Relaxed structures from a DFT study of C on In's site at the I1 stacking fault on (0001) in InN (P63mc)

They can include metastable forms and reference structures, such as a clean host or a free molecule. Learned potentials proposed many of the starting structures, and made any amorphous part.

A guest at one site (CIn107N108, charge +1), relaxed in r2SCAN:
216
Lattice="10.6427 -6.1446 0 0 12.2892 0 -1.7738 1.0241 25.7689" pbc="T T T"
N 3.549 0.037 2.034
N 1.808 3.052 2.035
N 5.29 3.052 2.034
N 5.322 -3.067 2.134
N 8.876 -3.077 2.135
N 7.1 -0.003 2.142
N 8.864 3.068 2.134
N 0.007 6.14 2.135
N 3.549 6.147 2.142
N 7.09 6.14 2.135
N 1.775 9.223 2.135
N -0.002 12.286 2.142
In 7.096 -4.098 2.835
In 1.792 -1.01 2.805
In 5.306 -1.01 2.805
In 8.874 -1.028 2.838
In 3.549 2.047 2.835
In 0.023 2.054 2.805
In 7.075 2.054 2.805
In 1.78 5.097 2.805
In 5.318 5.097 2.805
In 8.866 5.117 2.838
In 0.001 8.192 2.835
In 3.549 8.196 2.838
N 7.096 -4.098 5.002
N 1.785 -1.019 4.978
N 5.313 -1.019 4.978
N 8.87 -1.025 5.004
N 3.55 2.047 4.995
N 0.011 2.052 4.979
N 7.087 2.052 4.978
N 1.776 5.109 4.979
N 5.322 5.108 4.978
N 8.871 5.119 5.004
N 0.001 8.192 5.002
N 3.549 8.191 5.004
In 5.323 -3.067 5.695
In 8.875 -3.077 5.696
In 0.007 0.001 5.687
In 3.549 -0.001 5.708
In 7.091 0.002 5.687
In 1.776 3.071 5.706
In 5.323 3.071 5.708
In 8.865 3.068 5.695
In 0.007 6.141 5.696
In 3.549 6.137 5.687
In 7.091 6.14 5.695
In 1.775 9.222 5.695
N 5.323 -3.07 7.868
N 8.871 -3.075 7.869
N 0.003 -0.002 7.863
N 3.55 -0.002 7.876
N 7.095 0 7.861
N 1.776 3.07 7.874
N 5.323 3.071 7.876
N 8.868 3.069 7.868
N 0.003 6.143 7.869
N 3.55 6.142 7.863
N 7.093 6.142 7.867
N 1.775 9.219 7.867
In 5.327 -1.025 8.575
In 8.869 -1.025 8.565
In 0.001 2.045 8.57
In 3.55 2.046 8.575
In 7.098 2.044 8.575
In 1.777 5.121 8.57
In 5.322 5.121 8.575
In 8.869 5.119 8.565
In 0.002 8.193 8.568
In 3.549 8.193 8.565
In 7.095 8.19 8.568
In 1.774 11.264 8.575
N 1.775 -1.025 10.749
N 5.328 -1.026 10.749
N 8.87 -1.025 10.743
N 0 2.046 10.743
N 3.551 2.046 10.747
N 7.1 2.043 10.749
N 1.776 5.121 10.743
N 5.323 5.119 10.749
N 8.867 5.118 10.742
N 0.003 8.196 10.744
N 3.548 8.195 10.742
N 7.094 8.188 10.744
In 8.867 -3.075 11.44
In 3.553 -0.003 11.444
In 1.775 3.071 11.439
In 5.326 3.069 11.444
In 8.871 3.072 11.449
In 0.001 6.147 11.44
In 3.548 6.148 11.443
In 5.323 9.214 11.449
In -0.003 12.287 11.443
In 7.099 -0.003 11.456
In 7.096 6.143 11.453
In 1.776 9.216 11.453
N 8.866 -3.078 13.623
N 3.555 -0.003 13.626
N 7.097 -0.002 13.644
N 1.775 3.071 13.622
N 5.327 3.066 13.626
N 8.871 3.071 13.636
N 0.003 6.149 13.623
N 3.547 6.149 13.625
N 7.096 6.143 13.642
N 1.775 9.216 13.642
N 5.323 9.215 13.636
N -0.005 12.287 13.625
In 8.873 -5.12 14.339
In 7.099 -2.055 14.336
In 3.551 -2.046 14.337
In 1.775 1.017 14.308
In 5.32 1.024 14.341
In 8.876 1.023 14.336
In -0.005 4.098 14.307
In 3.554 4.098 14.308
In 7.094 4.091 14.337
In 1.774 7.164 14.339
In 5.318 7.167 14.336
In -0.001 10.244 14.336
N 8.878 -5.117 16.527
N 7.105 -2.059 16.52
N 3.552 -2.038 16.52
N 1.775 1.017 16.479
N 5.315 1.027 16.528
N 8.882 1.02 16.52
N -0.004 4.098 16.479
N 3.554 4.098 16.479
N 7.088 4.086 16.52
N 1.775 7.158 16.527
N 5.31 7.164 16.52
N -0.002 10.251 16.52
In 1.775 3.071 17.126
In 5.323 -3.074 17.204
In 8.89 -3.065 17.216
In 0.019 0.012 17.216
In 3.531 0.011 17.216
In 7.098 -0.003 17.189
In 5.303 3.08 17.216
In 8.87 3.071 17.204
In 0.004 6.122 17.216
In 3.546 6.122 17.216
In 7.095 6.142 17.189
In 1.775 9.217 17.189
N 1.775 3.071 19.272
N 5.323 -3.074 19.39
N 8.924 -3.057 19.413
N 0.043 0.037 19.413
N 3.507 0.036 19.413
N 7.103 -0.005 19.365
N 5.269 3.088 19.413
N 8.87 3.071 19.39
N 0.013 6.089 19.413
N 3.537 6.089 19.413
N 7.09 6.14 19.365
N 1.775 9.223 19.365
In 5.331 1.018 20.037
In 1.775 7.177 20.038
In 8.862 7.163 20.038
In 7.119 -2.056 20.055
In 3.543 -2.027 20.055
In 8.887 1.006 20.055
In 1.775 1.129 20.132
In 0.094 4.042 20.133
In 3.456 4.042 20.132
In 7.074 4.089 20.055
In 5.306 7.151 20.055
In 0.007 10.262 20.055
N 7.185 -2.086 22.229
N 3.537 -1.955 22.229
N 5.348 1.008 22.2
N 8.946 0.965 22.229
N 7.008 4.059 22.229
N 5.247 7.11 22.229
N 1.775 7.197 22.2
N 8.845 7.153 22.2
N 0.013 10.335 22.229
N 1.775 1.579 22.389
N 0.483 3.817 22.389
N 3.066 3.817 22.389
In 5.323 -3.074 22.886
In 8.995 -3.117 22.904
In 7.126 -0.018 22.9
In 0.026 0.129 22.904
In 3.524 0.129 22.904
In 5.198 3.027 22.904
C 1.775 3.072 22.91
In 8.87 3.071 22.886
In 0.101 6.057 22.904
In 3.448 6.057 22.904
In 7.067 6.127 22.9
In 1.775 9.25 22.9
N 1.775 3.071 24.488
N 5.323 -3.073 25.047
N 8.886 -3.083 25.049
N 0 0.017 25.048
N 3.55 0.017 25.048
N 5.307 3.061 25.049
N 8.87 3.071 25.047
N 0.018 6.135 25.049
N 3.532 6.135 25.049
N 7.104 -0.006 25.057
N 7.089 6.139 25.057
N 1.775 9.225 25.057
In 1.775 1.086 25.618
In 0.056 4.064 25.619
In 3.494 4.064 25.618
In 7.107 -2.056 25.739
In 3.55 -2.037 25.739
In 7.086 4.088 25.739
In -1.761 7.162 25.739
In 5.311 7.162 25.739
In 0 10.253 25.739
In 5.336 1.015 25.756
In 1.775 7.183 25.756
In 8.857 7.16 25.756

A guest at one site (CIn107N108, charge +1), relaxed in r2SCAN:
216
Lattice="10.6427 -6.1446 0 0 12.2892 0 -1.7738 1.0241 25.7689" pbc="T T T"
In 8.89 -3.213 0.005
In 5.289 -3.054 0.004
In 3.415 0.052 0.005
In 1.753 2.932 0.005
In 5.353 3.091 0.004
In 8.98 3.16 0.005
In 0 6.107 0.004
In 7.227 6.197 0.005
In 1.662 9.305 0.005
N 8.89 -3.091 2.141
N 3.52 -0.009 2.141
N 7.095 0 2.139
N 1.752 3.053 2.141
N 8.875 3.1 2.141
N 3.547 6.145 2.139
N 7.122 6.136 2.141
N 1.768 9.245 2.141
N 5.327 -3.076 2.158
N 5.315 3.069 2.158
N 0 6.151 2.158
N 0 0 2.284
In 5.309 -1.019 2.84
In 8.87 -1.037 2.84
In 7.106 2.056 2.84
In 1.773 5.108 2.84
In 5.333 5.126 2.84
In 3.537 8.2 2.84
In 7.103 -4.101 2.862
In 1.726 -0.996 2.885
In 0 1.993 2.885
In 3.539 2.044 2.862
In 8.917 5.148 2.885
In 0 8.202 2.862
N 7.095 -4.096 5.019
N 5.321 -1.02 5.004
N 8.865 -1.027 5.004
N 3.548 2.048 5.019
N 7.099 2.047 5.004
N 1.777 5.118 5.004
N 5.322 5.125 5.004
N 0 8.192 5.019
N 3.543 8.191 5.004
N 1.791 -1.034 5.063
N 0 2.068 5.063
N 8.852 5.111 5.063
In 5.316 -3.069 5.708
In 8.867 -3.068 5.732
In 0 0 5.705
In 3.552 -0.001 5.732
In 7.095 0 5.708
In 1.775 3.077 5.732
In 5.327 3.076 5.707
In 8.866 3.068 5.732
In 0 6.138 5.707
In 3.547 6.144 5.708
In 7.09 6.144 5.732
In 1.776 9.213 5.732
N 5.319 -3.071 7.877
N 8.863 -3.069 7.899
N 0 0 7.887
N 3.553 0.002 7.898
N 7.095 0 7.878
N 1.779 3.076 7.898
N 5.323 3.073 7.877
N 8.868 3.066 7.898
N -0.001 6.142 7.877
N 3.547 6.144 7.878
N 7.089 6.147 7.899
N 1.774 9.21 7.898
In 7.09 -4.094 8.587
In 1.772 -1.024 8.576
In 5.325 -1.026 8.582
In 8.868 -1.02 8.583
In 0 2.046 8.577
In 7.092 2.046 8.582
In 3.552 2.05 8.585
In 1.774 5.124 8.582
In 5.318 5.119 8.583
In 8.87 5.121 8.577
In 0 8.187 8.585
In 3.55 8.19 8.582
N 7.093 -4.096 10.757
N 1.775 -1.025 10.751
N 5.324 -1.026 10.753
N 8.869 -1.021 10.754
N 0 2.049 10.751
N 3.549 2.048 10.755
N 7.092 2.047 10.753
N 1.772 5.123 10.753
N 5.319 5.118 10.754
N 8.868 5.12 10.751
N 0.001 8.191 10.755
N 3.55 8.19 10.753
In 5.32 -3.072 11.449
In 8.869 -3.072 11.444
In 0 -0.001 11.442
In 3.548 -0.002 11.444
In 7.095 0.001 11.449
In 1.774 3.073 11.442
In 8.868 3.071 11.442
In 3.546 6.143 11.449
In 7.094 6.143 11.444
In 1.776 9.216 11.444
In 5.32 3.071 11.45
In 0 6.146 11.45
N 5.318 -3.071 13.628
N 8.869 -3.071 13.628
N 0.001 -0.002 13.626
N 3.55 -0.002 13.625
N 7.095 0.002 13.629
N 1.776 3.074 13.624
N 5.319 3.071 13.63
N 8.868 3.068 13.624
N -0.001 6.146 13.63
N 3.545 6.143 13.629
N 7.093 6.143 13.628
N 1.776 9.215 13.625
In 8.869 -5.121 14.313
In 3.545 -2.048 14.324
In 7.091 -2.047 14.315
In 1.777 1.026 14.312
In 5.32 1.023 14.323
In 8.868 1.023 14.325
In 0.003 4.097 14.315
In 3.547 4.096 14.325
In 7.095 4.092 14.315
In 1.773 7.169 14.323
In 5.317 7.17 14.315
In 0 10.236 14.312
N 8.868 -5.121 16.495
N 3.545 -2.047 16.504
N 7.087 -2.044 16.492
N 1.781 1.028 16.489
N 5.321 1.023 16.5
N 8.868 1.021 16.504
N 0.007 4.1 16.491
N 3.549 4.097 16.504
N 7.095 4.087 16.491
N 1.773 7.168 16.5
N 5.313 7.172 16.492
N 0 10.231 16.489
In 0.01 -0.007 17.15
In 5.32 -3.072 17.182
In 8.869 -3.061 17.151
In 3.548 0.002 17.185
In 7.092 0 17.185
In 1.774 3.072 17.182
In 5.322 3.069 17.185
In 8.869 3.071 17.182
In 0.002 6.144 17.185
In 3.545 6.146 17.185
In 7.084 6.138 17.151
In 1.772 9.214 17.185
N 8.869 -3.055 19.327
N 0.016 -0.01 19.326
N 7.079 6.135 19.327
N 5.321 -3.073 19.367
N 3.548 0.004 19.368
N 7.09 -0.002 19.368
N 1.773 3.072 19.367
N 5.325 3.069 19.368
N 8.869 3.072 19.367
N 0.004 6.142 19.368
N 3.546 6.149 19.368
N 1.77 9.214 19.368
In 8.869 -5.121 19.918
In 7.099 -2.051 20.038
In 3.543 -2.046 20.041
In 1.769 1.021 20.038
In 8.869 1.019 20.041
In -0.004 4.093 20.038
In 3.551 4.098 20.041
In 7.095 4.101 20.038
In 5.325 7.166 20.038
In -0.001 10.245 20.038
In 5.321 1.024 20.059
In 1.773 7.168 20.059
N 8.869 -5.121 22.064
N 7.113 -2.07 22.234
N 3.539 -2.044 22.219
N 1.746 1.018 22.234
N 5.321 1.024 22.246
N 8.869 1.014 22.219
N -0.019 4.075 22.234
N 3.555 4.101 22.219
N 7.104 4.123 22.234
N 1.773 7.168 22.246
N 5.349 7.163 22.234
N -0.009 10.267 22.234
In 8.869 -3.144 22.843
In -0.062 0.036 22.843
In 7.157 6.18 22.843
In 5.311 -3.067 22.889
In 3.53 0.004 22.913
In 7.1 -0.017 22.913
In 1.784 3.078 22.889
In 5.333 3.085 22.913
In 8.869 3.06 22.889
In -0.005 6.127 22.913
In 3.564 6.148 22.913
In 1.761 9.229 22.913
N 8.869 -3.701 25.08
N 5.296 -3.058 25.052
N 7.111 -0.104 25.085
N 3.45 0.038 25.086
N -0.545 0.315 25.081
N 8.869 3.044 25.052
N 1.798 3.087 25.052
N 5.403 3.138 25.086
N -0.016 6.041 25.086
N 3.645 6.183 25.085
N 7.64 6.459 25.081
N 1.692 9.282 25.086
C 8.869 -5.121 25.171
In 5.321 1.024 25.754
In 1.774 7.169 25.754

A guest at one site (CIn107N108, charge +1), relaxed in r2SCAN:
216
Lattice="10.6427 -6.1446 0 0 12.2892 0 -1.7738 1.0241 25.7689" pbc="T T T"
In 8.892 -3.231 0.023
In 3.575 0.07 0.021
In 1.849 3.061 0.021
In 1.648 9.316 0.023
C 0.575 0.332 0.204
N 0.279 0.161 1.562
N 7.126 -0.004 2.147
N 5.361 3.095 2.138
N 8.904 3.072 2.119
N 3.559 6.173 2.147
N 7.113 6.175 2.119
N 5.336 -3.062 2.155
N 8.895 -3.086 2.158
N 3.606 0.033 2.164
N 1.831 3.107 2.164
N 0.017 6.152 2.155
N 1.775 9.246 2.158
In 8.876 5.124 2.669
In 7.102 -4.088 2.85
In 1.815 -0.987 2.757
In 8.894 -1.025 2.845
In 0.052 2.065 2.757
In 7.12 2.051 2.83
In 5.337 5.141 2.83
In 0.01 8.195 2.85
In 3.559 8.215 2.845
In 5.359 -1.021 2.86
In 3.602 2.08 2.865
In 1.795 5.152 2.86
N 1.775 -0.992 4.922
N 0.028 2.034 4.922
N 8.927 5.154 4.858
N 7.114 -4.083 5.006
N 5.341 -1.014 5.019
N 8.892 -1.02 5.007
N 3.575 2.064 5.017
N 7.12 2.062 4.996
N 1.793 5.133 5.019
N 5.345 5.135 4.996
N 0.021 8.202 5.006
N 3.562 8.211 5.007
In 5.34 -3.064 5.714
In 8.901 -3.075 5.68
In 0.019 0.011 5.689
In 3.558 0.009 5.688
In 7.12 0.013 5.709
In 1.787 3.076 5.688
In 5.35 3.089 5.708
In 8.894 3.108 5.66
In 7.138 6.148 5.66
In 0.017 6.156 5.713
In 3.571 6.16 5.709
In 1.788 9.246 5.681
N 8.889 -3.072 7.849
N 0.01 0.005 7.848
N 8.881 3.093 7.832
N 7.119 6.144 7.833
N 1.785 9.234 7.849
N 5.335 -3.067 7.876
N 3.552 0.003 7.854
N 7.109 0.008 7.872
N 1.779 3.075 7.855
N 5.334 3.08 7.871
N 0.011 6.154 7.875
N 3.561 6.152 7.872
In 7.113 -4.097 8.554
In 1.783 -1.016 8.571
In 5.33 -1.015 8.566
In 8.881 -1.024 8.566
In 0.012 2.052 8.57
In 3.557 2.053 8.56
In 7.115 2.06 8.561
In 1.786 5.124 8.566
In 5.341 5.131 8.562
In 8.882 5.128 8.57
In 0.009 8.209 8.554
In 3.553 8.203 8.566
N 7.099 -4.098 10.725
N 1.775 -1.022 10.736
N 5.323 -1.02 10.734
N 8.871 -1.026 10.734
N 0.002 2.047 10.735
N 3.55 2.048 10.73
N 7.102 2.052 10.73
N 1.776 5.12 10.734
N 5.327 5.124 10.731
N 8.873 5.122 10.735
N 0.002 8.197 10.725
N 3.547 8.195 10.734
In 5.324 -3.071 11.431
In 8.87 -3.073 11.437
In 0.002 0.001 11.444
In 3.549 0.002 11.441
In 7.098 0.003 11.435
In 1.776 3.072 11.438
In 5.324 3.073 11.433
In 8.873 3.072 11.44
In 0.001 6.147 11.433
In 3.549 6.145 11.436
In 7.097 6.147 11.44
In 1.774 9.218 11.44
N 8.862 -3.077 13.614
N 3.539 -0.006 13.618
N 7.088 -0.003 13.613
N 1.765 3.067 13.614
N 5.312 3.065 13.613
N 8.863 3.065 13.616
N -0.01 6.141 13.613
N 3.537 6.14 13.615
N 7.086 6.139 13.616
N 1.767 9.213 13.616
N 5.312 9.215 13.61
N -0.007 12.285 13.618
In 7.086 -2.052 14.314
In 1.766 1.02 14.322
In 5.313 1.016 14.32
In 8.86 1.017 14.325
In -0.008 4.092 14.317
In 3.537 4.09 14.318
In 7.087 4.087 14.314
In 1.762 7.164 14.32
In 5.31 7.167 14.313
In 8.861 7.165 14.317
In -0.008 10.235 14.319
In 3.539 10.235 14.324
N 7.08 -2.059 16.486
N 1.756 1.017 16.495
N 5.304 1.005 16.496
N 8.85 1.012 16.502
N -0.015 4.085 16.492
N 3.525 4.083 16.493
N 7.08 4.079 16.487
N 1.748 7.163 16.496
N 5.299 7.165 16.487
N 8.852 7.159 16.489
N -0.017 10.233 16.49
N 3.528 10.231 16.502
In 8.851 -3.082 17.18
In 3.525 -0.009 17.195
In 7.077 -0.018 17.195
In 1.752 3.061 17.198
In 5.303 3.057 17.176
In 8.857 3.063 17.19
In -0.019 6.128 17.195
In 3.525 6.136 17.175
In 7.073 6.132 17.165
In 1.75 9.21 17.196
In 5.309 9.212 17.189
In -0.018 12.279 17.182
N 5.294 3.045 19.349
N 3.511 6.134 19.348
N 7.058 6.123 19.333
N 8.846 -3.094 19.355
N 3.507 -0.01 19.376
N 7.072 -0.034 19.378
N 1.74 3.053 19.383
N 8.86 3.063 19.37
N -0.029 6.114 19.376
N 1.733 9.214 19.378
N 5.309 9.214 19.369
N -0.03 12.28 19.356
In 5.296 1 20.049
In 8.842 1.011 20.048
In 3.527 4.085 20.034
In 7.066 4.079 20.031
In 8.824 7.143 20.024
In 1.741 7.159 20.049
In 5.291 7.152 20.031
In 3.523 10.224 20.048
In 7.093 -2.081 20.086
In 1.729 1.005 20.076
In -0.039 4.068 20.077
In -0.03 10.255 20.086
N 5.296 0.974 22.228
N 8.834 1.008 22.224
N 3.531 4.087 22.208
N 7.06 4.06 22.189
N 8.781 7.118 22.185
N 1.718 7.172 22.228
N 5.272 7.156 22.189
N 3.516 10.219 22.224
N 7.132 -2.12 22.297
N 1.699 1 22.278
N -0.058 4.043 22.278
N -0.044 10.309 22.297
In 3.503 -0.024 22.899
In 7.08 -0.048 22.916
In 5.301 3.038 22.893
In 1.77 3.07 22.898
In 8.829 3.062 22.893
In -0.043 6.118 22.899
In 3.508 6.144 22.893
In 7.02 6.101 22.946
In 1.725 9.227 22.915
In 5.293 9.188 22.893
In 8.872 -3.215 22.996
In -0.122 0.074 22.995
N 6.954 6.063 25.04
N 7.116 -0.134 25.094
N 3.481 -0.025 25.072
N 5.299 2.98 25.062
N 1.811 3.094 25.063
N 8.849 3.065 25.064
N -0.055 6.1 25.072
N 3.457 6.171 25.062
N 5.305 9.204 25.064
N 1.669 9.302 25.094
N -0.351 0.424 25.319
N -1.582 2.557 25.319
In 5.317 0.947 25.749
In 3.589 4.12 25.737
In 7.055 4.096 25.706
In 5.301 7.134 25.706
In 1.705 7.204 25.749
In 8.838 1.01 25.762
In 3.52 10.221 25.762

A guest at one site (CIn107N108, charge +1), relaxed in r2SCAN:
216
Lattice="10.6427 -6.1446 0 0 12.2892 0 -1.7738 1.0241 25.7689" pbc="T T T"
In 3.398 0.053 0.022
In 8.916 3.007 0.021
In 7.244 6.198 0.023
In 1.726 9.151 0.02
C 0 11.62 0.204
N 0 11.962 1.561
N 8.851 -3.108 2.119
N 7.076 -0.03 2.147
N 1.791 3.036 2.118
N 0 6.093 2.138
N 3.566 6.114 2.147
N 3.522 -0.021 2.158
N 5.323 3.048 2.155
N 8.867 3 2.164
N 7.12 6.123 2.158
N 1.775 9.144 2.164
N 5.319 9.193 2.155
In 0 2.035 2.67
In 5.308 -1.051 2.845
In 8.859 -1.053 2.83
In 3.551 2.032 2.849
In 1.783 5.091 2.83
In 5.334 5.094 2.845
In 8.88 5.061 2.757
In 7.091 8.177 2.85
In 1.762 11.205 2.756
In 7.078 2.008 2.86
In 0 8.124 2.865
In 3.564 8.153 2.86
N 0 1.975 4.859
N 8.896 5.098 4.922
N 1.747 11.242 4.921
N 5.313 -1.051 5.007
N 8.868 -1.058 4.996
N 3.549 2.02 5.006
N 7.094 2.02 5.018
N 1.774 5.087 4.996
N 5.329 5.094 5.007
N 0 8.156 5.017
N 3.548 8.165 5.018
N 7.093 8.165 5.006
In 8.887 -3.117 5.661
In 3.529 -0.033 5.68
In 7.094 -0.033 5.709
In 1.755 3.028 5.66
In 5.319 3.046 5.713
In 8.872 3.053 5.688
In 0 6.106 5.708
In 3.549 6.111 5.709
In 7.113 6.112 5.68
In 1.77 9.198 5.688
In 5.323 9.191 5.714
In 0 12.262 5.689
N 8.881 -3.099 7.833
N 3.538 -0.024 7.848
N 1.761 3.045 7.832
N 7.104 6.121 7.848
N 0 12.272 7.848
N 7.095 -0.021 7.872
N 5.318 3.053 7.875
N 8.869 3.061 7.854
N 0 6.124 7.871
N 3.547 6.123 7.872
N 1.773 9.206 7.854
N 5.323 9.197 7.876
In 8.869 -1.052 8.562
In 5.315 -1.04 8.566
In 0 2.028 8.57
In 3.538 2.027 8.554
In 7.098 2.031 8.566
In 1.773 5.092 8.561
In 5.327 5.105 8.566
In 8.872 5.103 8.57
In 0 8.177 8.56
In 3.544 8.175 8.566
In 7.105 8.172 8.554
In 1.771 11.247 8.571
N 5.319 -1.03 10.734
N 8.868 -1.036 10.731
N 0 2.039 10.735
N 3.545 2.039 10.725
N 7.097 2.041 10.734
N 1.773 5.107 10.73
N 5.324 5.114 10.734
N 8.871 5.114 10.735
N 0.001 8.186 10.73
N 3.544 8.184 10.734
N 7.098 8.185 10.725
N 1.772 11.257 10.736
In 8.868 -3.081 11.44
In 3.547 -0.006 11.44
In 7.095 -0.007 11.436
In 1.776 3.063 11.44
In 5.319 3.064 11.433
In 8.87 3.065 11.438
In 0 6.136 11.433
In 3.546 6.135 11.435
In 7.096 6.139 11.437
In 1.773 9.209 11.441
In 5.321 9.209 11.431
In 0 12.281 11.443
N 5.318 -3.069 13.61
N 8.869 -3.068 13.616
N 0 0.002 13.618
N 3.547 0.003 13.616
N 7.094 0.006 13.615
N 1.777 3.075 13.616
N 5.319 3.076 13.612
N 8.869 3.077 13.614
N 3.546 6.146 13.613
N 7.095 6.147 13.614
N 0.001 6.151 13.613
N 1.774 9.222 13.618
In 8.868 -5.117 14.316
In 3.548 -2.044 14.324
In 7.09 -2.043 14.313
In 1.774 1.028 14.318
In 5.318 1.031 14.32
In 8.869 1.03 14.317
In 0.003 4.102 14.314
In 3.549 4.101 14.325
In 7.094 4.099 14.317
In 1.776 7.174 14.32
In 5.32 7.173 14.313
In -0.001 10.243 14.321
N 8.868 -5.107 16.489
N 3.546 -2.032 16.502
N 7.087 -2.033 16.486
N 1.772 1.036 16.49
N 5.313 1.043 16.496
N 8.869 1.043 16.493
N 0.007 4.112 16.487
N 3.549 4.112 16.502
N 7.097 4.109 16.492
N 1.781 7.187 16.496
N 5.322 7.181 16.486
N -0.003 10.254 16.495
In 5.319 -3.065 17.189
In 8.868 -3.052 17.164
In -0.001 0.014 17.182
In 3.541 0.018 17.195
In 7.091 0.018 17.175
In 1.775 3.081 17.19
In 5.326 3.091 17.195
In 8.868 3.091 17.198
In 0.004 6.162 17.176
In 3.554 6.163 17.195
In 7.094 6.158 17.18
In 1.769 9.235 17.195
N 8.869 -3.036 19.332
N 7.085 0.031 19.348
N 0.009 6.176 19.349
N 5.317 -3.067 19.369
N -0.008 0.025 19.356
N 3.529 0.031 19.378
N 1.777 3.078 19.369
N 5.333 3.106 19.376
N 8.868 3.105 19.383
N 3.566 6.176 19.377
N 7.102 6.169 19.355
N 1.762 9.251 19.376
In 8.868 -5.076 20.023
In 3.55 -2.025 20.048
In 7.094 -2.02 20.031
In 8.868 1.042 20.034
In 5.313 1.051 20.049
In 0 4.124 20.031
In 3.545 4.12 20.047
In 1.782 7.196 20.049
In 1.746 1.036 20.086
In 7.1 4.139 20.076
In 5.348 7.181 20.086
In -0.006 10.283 20.076
N 8.868 -5.025 22.185
N 3.55 -2.017 22.224
N 7.081 -2.006 22.189
N 8.868 1.037 22.208
N 5.29 1.065 22.227
N 0.014 4.139 22.189
N 3.544 4.128 22.224
N 1.805 7.209 22.227
N 1.693 1.022 22.297
N 7.111 4.167 22.278
N 5.402 7.166 22.297
N -0.017 10.312 22.277
In 5.332 -3.039 22.892
In 8.868 -2.992 22.945
In 3.513 0.031 22.915
In 7.076 0.028 22.893
In 1.762 3.105 22.892
In 5.323 3.116 22.898
In 8.869 3.07 22.898
In 0.019 6.173 22.893
In 3.581 6.176 22.915
In 1.772 9.261 22.898
In 7.22 6.207 22.996
In -0.125 12.351 22.995
N 8.868 -2.916 25.039
N 5.324 -3.057 25.064
N 3.421 0.042 25.094
N 7.027 0.059 25.062
N 8.869 3.023 25.063
N 1.771 3.087 25.064
N 5.332 3.137 25.072
N 0.068 6.204 25.062
N 3.674 6.187 25.094
N 1.762 9.281 25.072
N 7.637 6.231 25.318
N -0.543 12.375 25.318
In 7.114 -2.02 25.706
In 8.869 0.97 25.737
In 5.256 1.06 25.749
In -0.02 4.125 25.706
In 1.839 7.205 25.749
In 3.55 -2.02 25.762
In 3.544 4.124 25.762
